Relaxed structures from a DFT study of Ru(CH3C(CH2)C(CH2)CH2) adsorbed on Ru/Si-terminated CsCl-type RuSi(110)

They can include metastable forms and reference structures, such as a clean host or a free molecule. Learned potentials proposed many of the starting structures, and made any amorphous part.

A slab (C6H9Ru33Si32), relaxed in rev-vdW-DF2 with the first 32 atoms held:
80
Lattice="10.1525 0 0 -3.3842 9.5719 0 0 0 25" pbc="T T F"
Ru 0.846 1.196 6
Si 3.384 1.196 6
Ru 5.922 1.196 6
Si 8.46 1.196 6
Si 0 3.59 6
Ru 2.538 3.59 6
Si 5.076 3.59 6
Ru 7.614 3.59 6
Ru -0.846 5.982 6
Si 1.692 5.982 6
Ru 4.23 5.982 6
Si 6.768 5.982 6
Si -1.692 8.375 6
Ru 0.846 8.375 6
Si 3.384 8.375 6
Ru 5.922 8.375 6
Si 0 0 8.072
Ru 2.538 0 8.072
Si 5.076 0 8.072
Ru 7.614 0 8.072
Ru -0.846 2.393 8.072
Si 1.692 2.393 8.072
Ru 4.23 2.393 8.072
Si 6.768 2.393 8.072
Si -1.692 4.786 8.072
Ru 0.846 4.786 8.072
Si 3.384 4.786 8.072
Ru 5.922 4.786 8.072
Ru -2.538 7.179 8.072
Si 0 7.179 8.072
Ru 2.538 7.179 8.072
Si 5.076 7.179 8.072
Ru 0.873 1.177 10.118
Ru 5.917 1.202 10.103
Ru 2.533 3.583 10.079
Ru 7.62 3.591 10.071
Ru -0.841 5.994 10.103
Ru 4.241 5.976 10.065
Ru 0.827 8.401 10.135
Ru 5.923 8.39 10.084
Si 3.382 1.19 10.223
Si 8.452 1.197 10.184
Si -0.005 3.591 10.181
Si 5.082 3.599 10.16
Si 1.683 5.962 10.176
Si 6.765 5.978 10.155
Si -1.681 8.38 10.234
Si 3.399 8.383 10.183
Ru 7.607 0.006 12.139
Ru 9.293 2.398 12.111
Ru 4.233 2.473 12.117
Ru 0.849 4.761 12.132
Ru 5.937 4.787 12.108
Ru 2.557 7.147 12.127
Ru 7.544 7.145 12.114
Si 10.139 0.003 12.21
Si 1.679 2.391 12.205
Ru 2.501 0.05 12.293
Si 5.098 0.173 12.264
Si 6.79 2.431 12.286
Si 8.447 4.766 12.324
Si 3.402 4.854 12.281
Si -0.156 7.045 12.295
Si 5.016 7.147 12.278
Ru 1.21 8.168 13.936
C 2.069 0.486 14.506
H 1.037 0.185 14.716
H 2.199 1.551 14.726
H 4.327 2.057 14.659
H -1.447 7.38 14.762
C -0.528 7.774 15.208
C -0.339 9.194 15.163
H 5.864 1.615 15.443
C 4.373 0.065 15.546
C 4.772 1.508 15.511
C 1.913 8.612 15.938
H 2.96 8.913 16.038
H -0.161 7.187 16.053
H 4.437 2.012 16.435
H 1.622 7.783 16.587

A slab (C6H9Ru33Si32), relaxed in rev-vdW-DF2 with the first 32 atoms held:
80
Lattice="10.1525 0 0 -3.3842 9.5719 0 0 0 25" pbc="T T F"
Ru 0.846 1.196 6
Si 3.384 1.196 6
Ru 5.922 1.196 6
Si 8.46 1.196 6
Si 0 3.59 6
Ru 2.538 3.59 6
Si 5.076 3.59 6
Ru 7.614 3.59 6
Ru -0.846 5.982 6
Si 1.692 5.982 6
Ru 4.23 5.982 6
Si 6.768 5.982 6
Si -1.692 8.375 6
Ru 0.846 8.375 6
Si 3.384 8.375 6
Ru 5.922 8.375 6
Si 0 0 8.072
Ru 2.538 0 8.072
Si 5.076 0 8.072
Ru 7.614 0 8.072
Ru -0.846 2.393 8.072
Si 1.692 2.393 8.072
Ru 4.23 2.393 8.072
Si 6.768 2.393 8.072
Si -1.692 4.786 8.072
Ru 0.846 4.786 8.072
Si 3.384 4.786 8.072
Ru 5.922 4.786 8.072
Ru -2.538 7.179 8.072
Si 0 7.179 8.072
Ru 2.538 7.179 8.072
Si 5.076 7.179 8.072
Ru 0.82 1.212 10.104
Ru 5.918 1.197 10.085
Ru 2.518 3.599 10.107
Ru 7.636 3.556 10.112
Ru -0.855 5.969 10.099
Ru 4.228 5.976 10.075
Ru 0.846 8.363 10.1
Ru 5.915 8.378 10.083
Si 3.396 1.202 10.185
Si 8.458 1.183 10.19
Si 0.018 3.611 10.233
Si 5.074 3.591 10.171
Si 1.69 5.997 10.204
Si 6.767 6 10.2
Si -1.672 8.392 10.169
Si 3.389 8.382 10.16
Ru 2.551 0.01 12.117
Ru 7.608 0.003 12.116
Ru 4.248 2.41 12.127
Ru 5.901 4.789 12.112
Ru -2.499 7.233 12.142
Ru 2.608 7.223 12.123
Ru -0.781 2.38 12.245
Si 1.731 2.401 12.197
Si 8.334 4.563 12.231
Ru 0.877 4.832 12.185
Si 3.381 4.806 12.221
Si 6.767 9.518 12.244
Si 5.079 0.026 12.303
Si 6.76 2.366 12.26
Si 5.164 7.213 12.273
Si 0.164 7.304 12.396
Ru -1.188 5.939 13.927
H 1.383 4.41 14.334
C -0.661 2.659 14.478
H 0.279 2.156 14.743
C 0.518 4.896 14.83
H 8.661 2.074 14.887
H 6.87 3.219 14.957
C -0.64 4.053 15.009
C 8.364 4.653 15.646
H 0.873 5.587 15.6
C 7.072 3.902 15.792
H 6.226 4.598 15.876
C -1.715 6.021 16.032
H 7.51 6.51 16.34
H -0.809 6.455 16.464
H 7.109 3.299 16.716

A slab (C6H9Ru33Si32), relaxed in rev-vdW-DF2 with the first 32 atoms held:
80
Lattice="10.1525 0 0 -3.3842 9.5719 0 0 0 25" pbc="T T F"
Ru 0.846 1.196 6
Si 3.384 1.196 6
Ru 5.922 1.196 6
Si 8.46 1.196 6
Si 0 3.59 6
Ru 2.538 3.59 6
Si 5.076 3.59 6
Ru 7.614 3.59 6
Ru -0.846 5.982 6
Si 1.692 5.982 6
Ru 4.23 5.982 6
Si 6.768 5.982 6
Si -1.692 8.375 6
Ru 0.846 8.375 6
Si 3.384 8.375 6
Ru 5.922 8.375 6
Si 0 0 8.072
Ru 2.538 0 8.072
Si 5.076 0 8.072
Ru 7.614 0 8.072
Ru -0.846 2.393 8.072
Si 1.692 2.393 8.072
Ru 4.23 2.393 8.072
Si 6.768 2.393 8.072
Si -1.692 4.786 8.072
Ru 0.846 4.786 8.072
Si 3.384 4.786 8.072
Ru 5.922 4.786 8.072
Ru -2.538 7.179 8.072
Si 0 7.179 8.072
Ru 2.538 7.179 8.072
Si 5.076 7.179 8.072
Ru 0.852 1.2 10.101
Ru 5.914 1.206 10.076
Ru 2.54 3.597 10.089
Ru 7.622 3.591 10.089
Ru -0.842 5.982 10.094
Ru 4.244 5.988 10.101
Ru 0.851 8.373 10.081
Ru 5.915 8.396 10.104
Si 3.384 1.203 10.171
Si 8.446 1.194 10.204
Si -0.002 3.584 10.183
Si 5.071 3.586 10.171
Si 1.691 5.976 10.179
Si 6.772 5.984 10.195
Si -1.693 8.36 10.192
Si 3.384 8.376 10.187
Ru -0.839 2.396 12.139
Ru 4.219 2.396 12.124
Ru 5.923 4.734 12.123
Ru 0.847 4.768 12.128
Ru 2.521 7.156 12.12
Ru 7.601 7.172 12.14
Ru -0.798 9.571 12.114
Si 5.099 0.011 12.228
Ru 7.555 0.009 12.157
Si 0.125 0.081 12.241
Si 1.709 2.399 12.292
Si 6.766 2.35 12.25
Si -1.69 4.809 12.26
Si 3.38 4.772 12.289
Si 5.031 7.019 12.34
Si -0.034 7.155 12.251
Ru 5.764 8.563 14.005
H -1.839 8.005 15.242
H 6.606 0.094 15.275
H 6.772 6.237 15.284
H 3.564 7.866 15.423
C -2.636 8.722 15.441
C 3.965 8.879 15.417
C 5.951 6.927 15.481
H 1.068 0.181 15.585
H 4.998 6.455 15.728
H 8.129 1.766 15.962
C 6.28 8.236 15.975
C 5.191 9.235 16.012
H -0.319 1.421 16.343
C 8.803 1.072 16.483
H 8.58 1.128 17.562
